Relaxed structures from a DFT study of a Si dangling bond (backed by two Si and one Ge, a model of the Pb1 centre) near the interface of SiO2 on Si0.75Ge0.25(001) strained to Si

They can include metastable forms and reference structures, such as a clean host or a free molecule. Learned potentials proposed many of the starting structures, and made any amorphous part.

A reaction's end (Ge20H7O69Si113, net moment 1 μB), relaxed in r2SCAN:
209
Lattice="10.8886 0 0 0 10.8886 0 0.5327 0.1803 30.2467" pbc="T T T"
O 8.325 2.712 0.246
O 2.815 8.199 0.152
Si 4.402 4.113 0.637
Si 1.657 7.103 0.593
Si 3.936 9.322 0.627
Si 1.283 1.281 0.707
Si 9.143 9.106 0.745
Si 7.249 1.566 0.76
Si 9.44 3.782 0.832
Si 7.453 7.381 0.758
Si 2.812 5.417 1.844
Si 5.581 8.207 1.939
Si 2.828 0.043 1.968
Si 8.32 5.527 1.965
Si 0.096 8.205 1.964
Si 5.682 2.769 2.053
Si 8.291 10.852 2.093
Si 0.046 2.611 2.172
Si 4.214 1.406 3.325
Si 1.5 4.074 3.315
Si 4.203 6.779 3.256
Si 1.47 9.558 3.34
Si 6.998 4.154 3.394
Si 9.699 6.809 3.373
Si 6.851 9.554 3.405
Si 9.612 1.282 3.515
Si 2.87 8.176 4.65
Si 2.874 2.764 4.708
Ge 5.532 5.451 4.74
Si 8.296 8.191 4.708
Si 8.31 2.76 4.776
Ge 0.139 5.414 4.758
Ge 0.123 10.825 4.838
Ge 5.508 10.914 4.787
Ge 1.517 1.401 6.149
Ge 1.535 6.839 6.126
Ge 6.943 6.844 6.142
Si 4.153 9.504 6.138
Ge 6.929 1.414 6.173
Si 4.189 4.084 6.154
Si 9.66 4.064 6.176
Si 9.609 9.482 6.188
Si 5.546 2.762 7.547
Si 8.301 5.434 7.519
Si 2.868 5.452 7.538
Si 5.542 8.198 7.526
Si 11.003 8.158 7.528
Si 2.842 10.878 7.528
Si 8.291 10.891 7.543
Si 11.012 2.732 7.557
Si 4.182 1.386 8.868
Si 9.634 1.376 8.916
Si 1.511 4.077 8.893
Si 6.946 4.088 8.898
Si 4.203 6.836 8.909
Si 9.65 6.795 8.878
Si 1.475 9.52 8.886
Si 6.914 9.54 8.892
Si 8.295 8.167 10.216
Si 2.877 2.745 10.268
Si 8.295 2.751 10.294
Ge 5.569 5.443 10.29
Ge 11.002 5.412 10.273
Si 2.848 8.207 10.275
Ge 5.521 10.915 10.266
Ge 10.993 10.868 10.294
Si 9.593 9.481 11.642
Ge 1.529 1.38 11.682
Ge 6.88 1.421 11.705
Si 4.209 4.074 11.693
Si 9.655 4.069 11.703
Ge 1.509 6.804 11.678
Ge 6.976 6.835 11.693
Si 4.162 9.576 11.682
Si 10.938 8.125 13.013
Si 5.554 8.239 12.99
Si 8.217 10.826 12.982
Si 11.033 2.725 13.054
Si 2.903 5.438 13.071
Si 8.335 5.436 13.094
Si 2.858 10.916 13.138
Si 5.521 2.787 13.164
Si 9.6 1.289 14.248
Si 1.422 9.451 14.33
Si 1.547 4.059 14.421
Si 4.267 6.891 14.366
Si 6.877 9.526 14.423
Si 6.969 4.136 14.492
Si 9.647 6.813 14.491
Si 4.169 1.431 14.578
Si 10.893 10.772 15.6
Si 8.363 2.66 15.696
Si 2.814 8.166 15.7
Ge 11.086 5.438 15.824
Ge 5.768 5.74 15.831
Si 8.269 8.218 15.802
Ge 5.58 10.919 15.895
Si 3.001 2.983 15.977
O 1.02 0.954 16.316
Si 10.019 3.675 16.966
Si 7.299 1.153 17.142
Si 4.221 4.606 17.091
Si 1.832 6.585 17.127
Si 3.973 9.611 17.095
Si 9.42 9.75 17.096
Si 0.747 2.064 17.473
O 2.255 2.683 17.469
Ge 6.951 7.159 17.5
O 8.371 10.901 17.647
O 3.046 5.618 17.657
H 3.041 10.538 17.8
O 5.066 4.01 18.353
O 1.129 7.234 18.444
O 9.99 8.955 18.417
O 6.789 1.985 18.45
Si 5.362 8.563 18.609
O 11.166 1.224 18.773
Si 6.363 3.404 19.098
O 7.641 4.421 19.104
O 9.628 6.394 19.181
Si 10.646 7.67 19.168
Si 8.05 5.989 19.36
O 5.966 9.855 19.451
O 4.765 7.542 19.757
Si 10.92 1.252 20.366
O 5.894 3.139 20.608
O 9.334 1.208 20.746
O 11.04 8.138 20.666
O 0.698 2.613 20.893
O 7.753 6.285 20.944
Si 5.649 10.431 20.939
O 4.667 0.821 20.972
O 0.697 10.783 20.969
O 3.292 3.014 21.191
Si 4.742 2.372 21.439
Si 4.575 7.693 21.364
O 1.61 4.979 21.634
Si 10.928 9.445 21.612
O 7.038 10.918 21.582
O 3.053 7.286 21.722
Si 1.82 3.359 21.776
O 4.927 9.229 21.764
Si 8.595 0.266 21.852
O 9.347 9.721 21.856
O 5.546 6.709 22.189
Si 7.031 6.116 22.393
Si 2.348 6.09 22.551
O 6.972 4.565 22.874
H 10.154 4.882 22.942
O 5.209 2.537 22.984
O 0.776 9.172 23.014
H 9.617 4.404 23.129
O 8.75 0.963 23.294
O 1.6 2.806 23.274
O 3.495 5.269 23.347
O 7.738 6.974 23.574
O 1.352 6.705 23.658
Si 6.197 3.506 23.832
H 2.024 3.235 24.025
Si 0.673 8.071 24.188
O 10.035 7.743 24.514
Si 8.086 1.212 24.737
O 7.208 2.57 24.673
O 5.332 4.354 24.908
Si 3.92 5.126 24.889
Si 8.585 7.222 24.93
O 7.172 10.81 25.146
O 2.736 4.216 25.534
O 1.383 8.631 25.508
O 4.043 6.576 25.576
O 8.702 5.82 25.75
O 9.309 1.439 25.769
O 7.947 8.373 25.887
O 5.429 8.836 25.952
Si 6.875 9.562 26.147
H 2.838 10.615 26.104
O 0.751 2.699 26.386
Si 4.539 7.67 26.664
Si 2.149 9.451 26.67
Si 2.027 3.579 26.84
Si 10.15 2.246 26.88
O 9.352 3.622 27.22
Si 8.962 5.2 27.224
O 3.246 8.411 27.302
O 3.114 2.634 27.568
O 6.923 10.191 27.648
O 5.284 4.17 27.657
O 1.623 4.798 27.811
O 5.403 6.851 27.773
O 1.082 9.969 27.776
O 10.178 6.046 27.916
O 5.368 1.461 27.967
O 10.351 1.208 28.115
O 7.601 5.371 28.072
Si 4.564 2.834 28.249
Si 6.018 5.459 28.339
Si 6.151 0.245 28.716
Si 0.574 5.548 28.78
Si 11.019 10.779 28.803
O 9.909 9.76 29.413
O 1.375 6.751 29.505
O 5.098 10.209 29.532
H 7.703 7.332 29.569
O 7.22 0.947 29.697
O 4.413 3.127 29.837
O 10.909 4.473 29.844
O 5.76 5.375 29.944
H 2.336 2.409 29.965
O 0.964 0.343 30.108

A reaction's end (Ge20H7O69Si113, net moment 1 μB), relaxed in r2SCAN:
209
Lattice="10.8886 0 0 0 10.8886 0 0.5327 0.1803 30.2467" pbc="T T T"
O 2.809 8.209 0.141
O 8.325 2.721 0.237
Si 4.395 4.122 0.633
Si 1.649 7.114 0.58
Si 3.934 9.329 0.616
Si 1.279 1.297 0.703
Si 7.447 7.394 0.75
Si 9.141 9.115 0.738
Si 7.248 1.576 0.751
Si 9.437 3.795 0.824
Si 2.804 5.428 1.836
Si 5.575 8.217 1.934
Si 2.827 0.057 1.956
Si 5.681 2.782 2.045
Si 8.316 5.54 1.956
Si 0.093 8.217 1.957
Si 8.289 10.864 2.086
Si 0.042 2.626 2.168
Si 4.195 6.791 3.249
Si 4.21 1.421 3.315
Si 1.493 4.09 3.311
Si 1.466 9.573 3.33
Si 6.995 4.169 3.388
Si 9.693 6.824 3.365
Si 6.845 9.569 3.398
Si 9.607 1.297 3.51
Si 2.864 8.193 4.643
Si 2.87 2.78 4.7
Ge 0.132 5.432 4.75
Ge 5.527 5.466 4.734
Si 8.29 8.207 4.7
Ge 5.503 0.042 4.779
Si 8.306 2.778 4.772
Ge 0.12 10.841 4.83
Ge 1.513 1.417 6.142
Si 4.182 4.1 6.148
Ge 1.526 6.857 6.119
Ge 6.936 6.863 6.136
Si 4.146 9.523 6.131
Ge 6.921 1.434 6.165
Si 9.655 4.086 6.172
Si 9.602 9.501 6.18
Si 5.539 2.78 7.542
Si 11.011 2.754 7.547
Si 2.86 5.472 7.53
Si 8.294 5.456 7.515
Si 5.535 8.219 7.519
Si 10.995 8.177 7.522
Si 2.838 10.897 7.525
Si 8.284 10.912 7.535
Si 4.177 1.406 8.868
Si 9.627 1.404 8.901
Si 1.508 4.096 8.89
Si 6.938 4.109 8.892
Si 9.641 6.82 8.877
Si 4.192 6.857 8.9
Si 1.467 9.537 8.879
Si 6.905 9.564 8.886
Si 8.285 8.198 10.214
Si 2.879 2.769 10.27
Si 8.289 2.774 10.285
Ge 10.992 5.429 10.265
Ge 5.558 5.465 10.28
Si 2.838 8.224 10.271
Ge 5.516 10.937 10.27
Ge 10.985 10.896 10.274
Si 9.581 9.527 11.63
Ge 1.519 1.399 11.666
Ge 6.883 1.447 11.704
Si 4.215 4.098 11.7
Si 9.641 4.093 11.701
Ge 1.5 6.816 11.672
Ge 6.958 6.861 11.681
Si 4.15 9.595 11.68
Si 11.018 2.733 13.038
Si 10.924 8.159 12.975
Si 5.539 8.257 12.99
Si 8.215 10.864 12.998
Si 2.888 5.45 13.076
Si 8.317 5.47 13.083
Si 2.842 10.939 13.128
Si 5.542 2.816 13.173
Si 9.599 1.327 14.276
Si 1.399 9.466 14.307
Si 1.528 4.048 14.412
Si 4.248 6.909 14.369
Si 6.861 9.551 14.421
Si 6.986 4.18 14.521
Si 9.621 6.868 14.456
Si 4.17 1.451 14.556
Si 10.887 10.779 15.602
Si 8.384 2.699 15.732
Ge 11.104 5.511 15.705
Si 2.787 8.194 15.685
Ge 5.747 5.767 15.845
Si 8.257 8.259 15.807
Ge 5.548 10.928 15.888
Si 3.009 2.994 15.954
O 1.085 0.905 16.302
Si 7.245 1.189 17.118
Si 4.173 4.644 17.088
Si 1.777 6.622 17.096
Si 3.938 9.633 17.09
Si 9.391 9.798 17.116
Si 0.872 1.921 17.548
O 2.329 2.635 17.462
Si 9.851 3.251 17.494
Ge 6.922 7.202 17.491
O 2.978 5.643 17.63
O 8.332 10.952 17.643
H 3.015 10.556 17.806
H 10.101 4.649 17.895
O 6.683 2.04 18.397
O 4.969 4.063 18.386
O 1.06 7.269 18.405
O 9.949 9.021 18.456
Si 5.314 8.569 18.602
H 9.197 2.633 18.677
O 0.577 0.998 18.853
Si 6.283 3.447 19.09
O 7.538 4.495 19.094
O 9.567 6.469 19.204
Si 10.61 7.722 19.18
Si 7.991 6.049 19.368
O 5.937 9.847 19.443
O 4.718 7.543 19.75
Si 11.024 1.149 20.402
O 5.86 3.148 20.607
O 9.416 1.066 20.693
O 11.062 8.149 20.673
O 0.691 2.577 20.891
Si 5.671 10.397 20.948
O 4.711 0.8 21.015
O 7.729 6.32 20.961
O 0.788 10.748 21.142
O 3.279 2.949 21.24
Si 4.547 7.673 21.362
Si 4.749 2.353 21.466
O 1.614 4.946 21.625
O 7.095 10.829 21.55
O 3.029 7.265 21.744
Si 10.983 9.396 21.703
Si 8.643 0.209 21.846
Si 1.802 3.326 21.789
O 4.935 9.199 21.77
O 9.405 9.675 21.971
O 5.508 6.668 22.174
Si 7.003 6.114 22.4
Si 2.353 6.041 22.56
O 6.999 4.559 22.87
O 5.242 2.529 23.001
O 0.836 9.064 23.087
O 8.744 1 23.244
O 1.537 2.807 23.293
O 3.517 5.218 23.332
O 7.67 6.979 23.599
O 1.373 6.6 23.711
Si 6.228 3.506 23.84
H 1.982 3.224 24.039
Si 0.671 7.953 24.242
O 10.017 7.632 24.475
Si 8.115 1.215 24.71
O 7.236 2.573 24.689
O 5.363 4.36 24.91
Si 3.943 5.117 24.879
Si 8.556 7.194 24.936
O 7.213 10.804 25.121
O 2.763 4.216 25.541
O 4.062 6.581 25.543
O 1.308 8.483 25.611
O 9.352 1.427 25.729
O 8.645 5.79 25.756
O 7.984 8.377 25.895
O 5.462 8.832 25.925
H 2.761 10.529 25.989
Si 6.904 9.566 26.132
O 0.764 2.712 26.378
Si 4.57 7.668 26.635
Si 2.131 9.391 26.667
Si 2.042 3.584 26.841
Si 10.168 2.236 26.858
O 9.349 3.597 27.207
Si 8.954 5.174 27.223
O 3.285 8.41 27.288
O 3.116 2.628 27.573
O 6.933 10.202 27.63
O 5.287 4.166 27.655
O 5.437 6.843 27.739
O 1.639 4.802 27.814
O 1.122 9.96 27.801
O 10.182 6.028 27.883
O 5.371 1.46 27.963
O 10.369 1.192 28.088
O 7.613 5.34 28.105
Si 4.567 2.832 28.249
Si 6.026 5.453 28.335
Si 6.159 0.246 28.706
Si 0.575 5.553 28.767
Si 11.033 10.775 28.799
O 9.916 9.76 29.404
O 1.364 6.766 29.491
O 5.11 10.205 29.521
H 7.695 7.345 29.561
O 7.224 0.951 29.689
O 4.417 3.126 29.838
O 10.904 4.485 29.835
O 5.74 5.391 29.936
H 2.326 2.426 29.959
O 0.954 0.358 30.112

A reaction's end (Ge20H7O69Si113, net moment 1 μB), relaxed in HSE06:
209
Lattice="10.8886 0 0 0 10.8886 0 0.5327 0.1803 30.2467" pbc="T T T"
O 2.823 8.201 0.173
O 8.324 2.72 0.274
Si 1.667 7.104 0.608
Si 3.942 9.323 0.643
Si 1.291 1.285 0.722
Si 4.421 4.123 0.651
Si 7.254 1.571 0.779
Si 7.466 7.388 0.781
Si 9.158 9.115 0.761
Si 9.441 3.788 0.852
Si 2.828 5.425 1.854
Si 2.826 0.039 1.981
Si 8.324 5.532 1.984
Si 0.104 8.206 1.976
Si 5.589 8.211 1.951
Si 5.686 2.77 2.067
Si 8.299 10.857 2.104
Si 0.053 2.616 2.181
Si 4.212 1.409 3.33
Si 1.509 4.08 3.317
Si 4.21 6.787 3.264
Si 7.001 4.158 3.404
Si 9.704 6.815 3.382
Si 1.473 9.557 3.35
Si 6.857 9.559 3.41
Si 9.617 1.289 3.522
Si 2.877 2.769 4.709
Ge 5.534 5.455 4.745
Si 2.875 8.18 4.654
Si 8.299 8.197 4.708
Ge 5.508 0.029 4.787
Si 8.314 2.765 4.778
Ge 0.145 5.417 4.757
Ge 0.125 10.828 4.841
Ge 1.518 1.407 6.149
Ge 1.537 6.843 6.126
Ge 6.944 6.85 6.142
Si 4.153 9.508 6.137
Ge 6.929 1.42 6.171
Si 4.188 4.088 6.153
Si 9.662 4.069 6.174
Si 9.606 9.486 6.187
Si 5.544 2.767 7.54
Si 8.303 5.437 7.512
Si 2.867 5.456 7.534
Si 5.54 8.204 7.521
Si 11.001 8.163 7.521
Si 2.843 10.881 7.524
Si 8.289 10.895 7.538
Si 11.009 2.737 7.552
Si 4.18 1.392 8.858
Si 9.629 1.382 8.905
Si 1.508 4.083 8.882
Si 6.945 4.092 8.886
Si 4.198 6.843 8.899
Si 9.648 6.801 8.866
Si 1.472 9.525 8.873
Si 6.912 9.546 8.882
Si 2.872 2.749 10.25
Si 8.291 8.171 10.198
Si 8.289 2.754 10.279
Ge 5.566 5.447 10.272
Ge 10.998 5.419 10.26
Si 2.841 8.213 10.26
Ge 5.52 10.922 10.255
Ge 10.987 10.871 10.278
Si 9.586 9.484 11.623
Ge 1.522 1.386 11.661
Ge 6.88 1.426 11.696
Si 4.203 4.078 11.669
Si 9.645 4.075 11.682
Ge 1.502 6.813 11.666
Ge 6.97 6.843 11.672
Si 4.151 9.584 11.662
Si 11.021 2.729 13.026
Si 2.9 5.441 13.045
Si 10.927 8.135 12.997
Si 5.543 8.248 12.962
Si 8.218 10.825 12.969
Si 5.507 2.792 13.14
Si 8.325 5.441 13.068
Si 2.847 10.921 13.115
Si 9.603 1.294 14.231
Si 4.258 6.899 14.334
Si 1.409 9.467 14.31
Si 1.532 4.066 14.38
Si 6.86 9.53 14.398
Si 4.155 1.434 14.549
Si 6.953 4.145 14.456
Si 9.626 6.822 14.464
Si 8.335 2.658 15.647
Si 10.876 10.77 15.595
Si 2.806 8.175 15.662
Ge 11.071 5.441 15.776
Ge 5.76 5.752 15.797
Si 8.232 8.211 15.776
Si 2.981 2.993 15.928
Ge 5.56 10.918 15.869
O 0.992 0.896 16.389
Si 10.002 3.664 16.895
Si 4.201 4.615 17.04
Si 7.277 1.163 17.107
Si 1.813 6.596 17.073
Si 3.96 9.607 17.076
Si 9.378 9.744 17.057
O 2.243 2.69 17.413
Si 0.734 2.08 17.467
Ge 6.924 7.159 17.487
O 3.032 5.635 17.6
O 8.35 10.912 17.603
H 3.025 10.532 17.773
O 5.04 4.014 18.3
O 6.767 2.002 18.407
O 1.097 7.265 18.37
O 9.946 8.951 18.377
Si 5.332 8.557 18.606
O 11.171 1.362 18.836
Si 6.323 3.408 19.064
O 7.6 4.425 19.093
H 1.349 4.491 19.059
O 9.607 6.389 19.133
Si 10.618 7.67 19.115
H 0.634 4.535 19.263
Si 8.033 5.985 19.341
O 5.927 9.842 19.456
O 4.736 7.532 19.747
Si 10.894 1.252 20.413
O 5.826 3.137 20.562
O 11.022 8.119 20.612
O 9.302 1.168 20.753
O 7.771 6.28 20.93
Si 5.621 10.404 20.949
O 0.669 10.748 20.924
O 4.66 0.807 20.991
O 0.638 2.552 21.094
O 3.248 2.97 21.238
Si 4.718 2.361 21.439
Si 4.558 7.665 21.356
Si 10.912 9.412 21.572
O 7.019 10.857 21.594
O 3.051 7.213 21.718
O 1.572 4.919 21.784
O 4.878 9.207 21.758
O 9.334 9.675 21.835
Si 8.576 0.214 21.853
Si 1.805 3.303 21.903
O 5.57 6.715 22.17
Si 7.051 6.119 22.38
Si 2.356 6.061 22.614
O 6.99 4.571 22.861
O 5.23 2.546 22.963
O 0.774 9.139 22.963
O 8.749 0.892 23.298
O 1.676 2.743 23.405
O 3.529 5.266 23.388
O 7.771 6.965 23.562
O 1.401 6.726 23.724
Si 6.221 3.503 23.814
H 2.098 3.203 24.135
Si 0.687 8.096 24.186
O 10.054 7.758 24.521
O 7.236 2.559 24.634
Si 8.103 1.201 24.733
O 5.366 4.328 24.912
Si 3.963 5.113 24.922
Si 8.604 7.232 24.925
O 7.18 10.824 25.186
O 1.384 8.725 25.479
O 2.775 4.218 25.578
O 4.1 6.561 25.599
O 9.335 1.456 25.746
O 8.731 5.836 25.749
O 7.951 8.381 25.873
O 5.441 8.84 25.989
Si 6.886 9.567 26.17
H 2.881 10.644 26.157
O 0.77 2.708 26.412
Si 4.55 7.669 26.686
Si 2.162 9.476 26.675
Si 10.162 2.252 26.873
Si 2.045 3.582 26.872
O 9.36 3.627 27.209
Si 8.976 5.206 27.22
O 3.233 8.397 27.282
O 3.127 2.637 27.602
O 5.301 4.172 27.676
O 6.932 10.189 27.672
O 1.632 4.795 27.841
O 5.399 6.855 27.81
O 1.093 9.976 27.785
O 10.191 6.04 27.924
O 5.381 1.465 27.994
O 10.346 1.2 28.098
O 7.61 5.385 28.056
Si 4.581 2.839 28.271
Si 6.033 5.463 28.352
Si 6.161 0.247 28.737
Si 0.579 5.548 28.8
Si 11.026 10.788 28.803
O 9.928 9.767 29.43
O 1.381 6.746 29.528
H 7.724 7.328 29.594
O 5.109 10.215 29.556
O 7.224 0.949 29.721
O 4.427 3.141 29.855
O 10.903 4.485 29.865
H 2.379 2.416 30.006
O 5.794 5.369 29.958
O 0.967 0.376 30.098

A reaction's end (Ge20H7O69Si113, net moment 1 μB), relaxed in HSE06:
209
Lattice="10.8886 0 0 0 10.8886 0 0.5327 0.1803 30.2467" pbc="T T T"
O 2.825 8.194 0.176
O 8.327 2.715 0.274
Si 4.412 4.127 0.643
Si 1.668 7.099 0.611
Si 3.943 9.317 0.647
Si 1.289 1.275 0.718
Si 7.252 1.569 0.774
Si 7.467 7.382 0.783
Si 9.156 9.111 0.76
Si 9.444 3.781 0.855
Si 2.826 5.422 1.861
Si 2.824 0.032 1.982
Si 8.327 5.526 1.986
Si 0.103 8.201 1.976
Si 5.59 8.205 1.955
Si 5.682 2.771 2.058
Si 8.295 10.853 2.103
Si 0.055 2.606 2.183
Si 4.214 1.405 3.327
Si 1.51 4.071 3.32
Si 4.212 6.781 3.269
Si 7.001 4.15 3.403
Si 9.706 6.809 3.384
Si 1.474 9.549 3.353
Si 6.859 9.553 3.413
Si 9.617 1.281 3.523
Si 2.881 2.762 4.712
Ge 5.538 5.448 4.749
Si 2.877 8.173 4.659
Si 8.303 8.19 4.711
Si 8.315 2.758 4.78
Ge 0.148 5.41 4.76
Ge 0.127 10.82 4.844
Ge 5.511 10.914 4.788
Ge 1.542 6.834 6.131
Ge 6.95 6.842 6.146
Si 4.158 9.503 6.141
Ge 1.523 1.398 6.15
Ge 6.934 1.412 6.175
Si 4.193 4.079 6.158
Si 9.666 4.06 6.177
Si 9.611 9.478 6.192
Si 5.551 2.759 7.546
Si 2.873 5.447 7.54
Si 8.309 5.43 7.517
Si 5.546 8.197 7.525
Si 11.006 8.154 7.527
Si 2.848 10.874 7.529
Si 8.295 10.887 7.543
Si 11.016 2.728 7.554
Si 4.188 1.383 8.864
Si 9.639 1.373 8.91
Si 1.516 4.07 8.888
Si 6.953 4.084 8.892
Si 4.206 6.834 8.904
Si 9.654 6.793 8.874
Si 1.48 9.514 8.88
Si 6.918 9.537 8.889
Si 8.297 8.163 10.209
Si 2.884 2.74 10.26
Si 8.3 2.747 10.284
Ge 5.575 5.44 10.28
Ge 11.005 5.406 10.264
Si 2.85 8.202 10.266
Ge 5.527 10.912 10.262
Ge 10.996 10.861 10.285
Si 9.596 9.473 11.633
Ge 1.535 1.371 11.667
Ge 6.891 1.418 11.698
Si 4.219 4.069 11.681
Si 9.655 4.065 11.692
Ge 1.514 6.795 11.668
Ge 6.977 6.834 11.686
Si 4.162 9.569 11.672
Si 11.038 2.72 13.03
Si 10.934 8.11 12.999
Si 5.551 8.238 12.982
Si 8.226 10.82 12.975
Si 2.914 5.432 13.055
Si 8.334 5.432 13.082
Si 2.858 10.905 13.123
Si 5.531 2.785 13.151
Si 9.611 1.289 14.231
Si 1.419 9.436 14.306
Si 1.553 4.056 14.386
Si 4.266 6.888 14.357
Si 6.874 9.527 14.411
Si 4.178 1.421 14.547
Si 6.973 4.138 14.485
Si 9.639 6.805 14.481
Si 10.891 10.754 15.572
Si 8.372 2.651 15.669
Si 2.806 8.159 15.686
Ge 11.089 5.414 15.785
Ge 5.768 5.745 15.828
Si 8.254 8.213 15.786
Si 3.013 2.974 15.928
Ge 5.576 10.917 15.886
O 1.054 0.876 16.317
Si 10.068 3.624 16.945
Si 7.299 1.167 17.123
Si 4.201 4.601 17.061
Si 1.81 6.573 17.1
Si 3.958 9.612 17.081
Si 9.403 9.753 17.064
Si 0.796 2.017 17.435
O 2.303 2.63 17.422
Ge 6.929 7.181 17.496
O 3.022 5.605 17.625
O 8.365 10.908 17.617
H 3.025 10.539 17.777
O 5.02 3.983 18.323
H 9.623 4.008 18.295
O 6.807 2.028 18.417
O 1.091 7.212 18.41
O 9.986 8.961 18.376
Si 5.333 8.574 18.609
O 11.187 1.263 18.774
Si 6.318 3.415 19.086
O 7.543 4.484 19.138
Si 10.626 7.681 19.143
O 9.584 6.43 19.187
Si 8.008 6.032 19.378
O 5.926 9.867 19.449
O 4.753 7.551 19.761
Si 10.913 1.271 20.36
O 5.841 3.117 20.583
O 11.044 8.168 20.625
O 9.327 1.213 20.734
O 0.666 2.63 20.915
Si 5.633 10.429 20.944
O 4.641 0.808 20.999
O 7.747 6.327 20.966
O 0.692 10.804 20.958
O 3.257 2.996 21.214
Si 4.71 2.362 21.443
Si 4.566 7.693 21.368
Si 10.925 9.461 21.585
O 7.033 10.914 21.558
O 1.595 4.984 21.653
O 3.047 7.28 21.724
Si 8.587 0.268 21.834
Si 1.792 3.365 21.796
O 4.924 9.225 21.772
O 9.344 9.728 21.828
O 5.538 6.716 22.198
Si 7.023 6.131 22.407
Si 2.334 6.098 22.561
O 6.963 4.576 22.868
O 5.2 2.546 22.975
O 0.765 9.181 22.987
O 8.732 0.947 23.283
O 1.568 2.819 23.294
H 9.893 4.267 23.34
O 3.475 5.279 23.361
O 7.731 6.97 23.597
O 1.341 6.728 23.658
Si 6.189 3.511 23.82
H 1.993 3.246 24.042
Si 0.663 8.097 24.174
O 10.026 7.776 24.507
Si 8.082 1.218 24.726
O 7.198 2.569 24.652
O 5.321 4.349 24.899
Si 3.916 5.129 24.895
Si 8.589 7.242 24.941
O 7.176 10.823 25.165
O 2.733 4.228 25.55
O 1.375 8.672 25.484
O 4.059 6.577 25.577
O 9.311 1.467 25.744
O 8.734 5.847 25.765
O 7.947 8.39 25.894
O 5.434 8.84 25.968
H 2.841 10.632 26.116
Si 6.874 9.575 26.16
O 0.755 2.702 26.399
Si 4.538 7.673 26.666
Si 2.143 9.463 26.662
Si 10.148 2.252 26.871
Si 2.027 3.585 26.852
O 9.357 3.631 27.217
Si 8.972 5.21 27.233
O 3.235 8.411 27.28
O 3.118 2.647 27.579
O 5.299 4.168 27.666
O 6.912 10.203 27.66
O 1.615 4.793 27.827
O 5.39 6.849 27.78
O 1.077 9.968 27.771
O 10.18 6.042 27.947
O 5.359 1.465 27.999
O 10.336 1.195 28.091
O 7.601 5.385 28.062
Si 4.566 2.845 28.263
Si 6.021 5.464 28.341
Si 6.15 0.251 28.737
Si 0.577 5.544 28.804
Si 11.018 10.783 28.795
O 9.922 9.764 29.43
O 1.389 6.736 29.529
H 7.721 7.322 29.597
O 5.11 10.212 29.562
O 7.22 0.954 29.713
O 4.406 3.154 29.845
O 10.912 4.476 29.871
O 5.772 5.38 29.946
H 2.379 2.406 30.004
O 0.967 0.369 30.086
